Relaxed structures: P63/mmc Co(0001) on P-3m1 Li2CeN2(0001)

9 cells of Co(0001) on 4 of Li2CeN2(0001), with [1-210] along [11-20]; the film is strained by −3.5% and −3.5% in the plane and +3.9% along its normal. The learned potential PET-MAD placed the film on the substrate, for up to three pairs of terminations. DFT then relaxed up to 6 Å on each side of the interface, with the rest of the substrate held and the rest of the film rigid, and the same atoms of each slab alone.

The interface (Ce20Co54Li40N40), relaxed in r2SCAN+rVV10:
154
Lattice="7.1386 0 0 -3.5693 6.1822 0 0 0 51.84" pbc="T T F"
Li 1.791 1.033 6.544
Li 5.361 1.033 6.544
Li 0.007 4.124 6.544
Li 3.576 4.124 6.544
N 0.003 2.059 7.409
N 3.573 2.059 7.409
N -1.781 5.15 7.409
N 1.788 5.15 7.409
Ce 0.008 0.004 8.661
Ce 3.577 0.004 8.661
Ce -1.777 3.096 8.661
Ce 1.792 3.096 8.661
N 1.789 1.028 9.88
N 5.358 1.028 9.88
N 0.004 4.119 9.88
N 3.574 4.119 9.88
Li 0 2.059 10.798
Li 3.569 2.059 10.798
Li -1.785 5.151 10.798
Li 1.784 5.151 10.798
Li 1.785 1.03 11.88
Li 5.354 1.03 11.88
Li 0 4.122 11.88
Li 3.569 4.122 11.88
N 0 2.061 12.789
N 3.569 2.061 12.789
N -1.785 5.152 12.789
N 1.785 5.152 12.789
Ce 0 0 14.024
Ce 3.569 0 14.024
Ce -1.785 3.091 14.024
Ce 1.785 3.091 14.024
N 1.785 1.03 15.258
N 5.354 1.03 15.258
N 0 4.122 15.258
N 3.569 4.122 15.258
Li 0 2.061 16.167
Li 3.569 2.061 16.167
Li -1.785 5.152 16.167
Li 1.785 5.152 16.167
Li 1.785 1.03 17.308
Li 5.354 1.03 17.308
Li 0 4.122 17.308
Li 3.569 4.122 17.308
N 0 2.061 18.217
N 3.569 2.061 18.217
N -1.785 5.152 18.217
N 1.785 5.152 18.217
Ce 0 0 19.452
Ce 3.569 0 19.452
Ce -1.785 3.091 19.452
Ce 1.785 3.091 19.452
N 1.785 1.03 20.687
N 5.354 1.03 20.687
N 0 4.122 20.687
N 3.569 4.122 20.687
Li 0 2.061 21.596
Li 3.569 2.061 21.596
Li -1.785 5.152 21.596
Li 1.785 5.152 21.596
Li 1.785 1.03 22.737
Li 5.354 1.03 22.737
Li 0 4.122 22.737
Li 3.569 4.122 22.737
N 0 2.061 23.646
N 3.569 2.061 23.646
N -1.785 5.152 23.646
N 1.785 5.152 23.646
Ce 0 0 24.88
Ce 3.569 0 24.88
Ce -1.785 3.091 24.88
Ce 1.785 3.091 24.88
N 1.785 1.03 26.115
N 5.354 1.03 26.115
N 0 4.122 26.115
N 3.569 4.122 26.115
Li 0 2.061 27.024
Li 3.569 2.061 27.024
Li -1.785 5.152 27.024
Li 1.785 5.152 27.024
Li 1.793 1.035 28.151
Li 5.343 1.038 28.152
Li -0.003 4.12 28.157
Li 3.57 4.109 28.152
N -0.004 2.061 29.047
N -1.787 5.15 29.047
N 1.781 5.151 29.046
N 3.567 2.06 29.052
Ce -1.785 3.092 30.31
Ce 1.779 3.092 30.302
Ce -0.003 6.177 30.302
Ce 3.565 6.181 30.268
N 1.77 1.023 31.503
N 5.36 1.021 31.502
N 0 4.121 31.466
N 3.564 4.134 31.503
Li 0.004 1.984 32.496
Li 3.555 2.053 32.506
Li -1.855 5.197 32.496
Li 1.835 5.181 32.488
Co 1.099 0.612 34.918
Co 5.846 0.616 34.897
Co 3.475 4.72 34.894
Co 3.47 0.601 34.962
Co -0.099 2.68 35.047
Co 2.274 2.671 34.967
Co 4.669 2.673 34.982
Co -1.277 4.722 35.042
Co 1.08 4.722 35.018
Co 3.471 1.98 36.944
Co 2.29 4.044 36.94
Co 1.097 6.108 36.939
Co 3.471 6.101 36.889
Co 1.097 1.974 36.956
Co 5.848 1.973 36.955
Co -0.095 4.043 37.005
Co 4.653 4.044 36.953
Co -1.291 6.109 36.953
Co 1.091 0.604 39.037
Co 3.475 0.606 39.041
Co 5.856 0.603 39.036
Co -0.096 2.664 39.05
Co 2.284 2.668 39.042
Co 4.663 2.667 39.042
Co -1.288 4.729 39.049
Co 1.098 4.73 39.046
Co 3.473 4.731 39.036
Co 1.094 1.98 41.05
Co 3.474 1.98 41.05
Co 5.853 1.98 41.05
Co -0.095 4.041 41.05
Co 2.284 4.041 41.05
Co 4.663 4.041 41.05
Co -1.285 6.101 41.05
Co 1.094 6.101 41.05
Co 3.474 6.101 41.05
Co 1.094 0.606 43.129
Co 3.474 0.606 43.129
Co 5.853 0.606 43.129
Co -0.095 2.667 43.129
Co 2.284 2.667 43.129
Co 4.663 2.667 43.129
Co -1.285 4.728 43.129
Co 1.094 4.728 43.129
Co 3.474 4.728 43.129
Co 1.094 1.98 45.207
Co 3.474 1.98 45.207
Co 5.853 1.98 45.207
Co -0.095 4.041 45.207
Co 2.284 4.041 45.207
Co 4.663 4.041 45.207
Co -1.285 6.101 45.207
Co 1.094 6.101 45.207
Co 3.474 6.101 45.207

The strained slab of P63/mmc Co(0001) alone (Co54), relaxed in r2SCAN+rVV10:
54
Lattice="7.1386 0 0 -3.5693 6.1822 0 0 0 24" pbc="T T F"
Co 1.087 0.611 6.957
Co 3.467 0.611 6.957
Co 5.846 0.611 6.957
Co -0.102 2.672 6.957
Co 2.277 2.672 6.957
Co 4.657 2.672 6.957
Co -1.292 4.732 6.957
Co 1.087 4.732 6.957
Co 3.467 4.732 6.957
Co 1.089 1.984 8.93
Co 3.468 1.984 8.93
Co 5.848 1.984 8.93
Co -0.101 4.045 8.93
Co 2.278 4.045 8.93
Co 4.658 4.045 8.93
Co -1.291 6.105 8.93
Co 1.088 6.105 8.93
Co 3.468 6.105 8.93
Co 1.093 0.608 11.027
Co 3.472 0.608 11.027
Co 5.852 0.608 11.027
Co -0.097 2.668 11.027
Co 2.282 2.668 11.028
Co 4.662 2.668 11.027
Co -1.287 4.729 11.027
Co 1.093 4.729 11.027
Co 3.472 4.729 11.027
Co 1.094 1.981 13.039
Co 3.473 1.981 13.039
Co 5.853 1.981 13.039
Co -0.096 4.042 13.039
Co 2.283 4.042 13.039
Co 4.663 4.042 13.039
Co -1.286 6.102 13.039
Co 1.094 6.102 13.039
Co 3.473 6.102 13.039
Co 1.094 0.607 15.118
Co 3.473 0.607 15.118
Co 5.853 0.607 15.118
Co -0.096 2.668 15.118
Co 2.283 2.668 15.118
Co 4.663 2.668 15.118
Co -1.286 4.729 15.118
Co 1.094 4.729 15.118
Co 3.473 4.729 15.118
Co 1.094 1.981 17.197
Co 3.473 1.981 17.197
Co 5.853 1.981 17.197
Co -0.096 4.042 17.197
Co 2.283 4.042 17.197
Co 4.663 4.042 17.197
Co -1.286 6.102 17.197
Co 1.094 6.102 17.197
Co 3.473 6.102 17.197
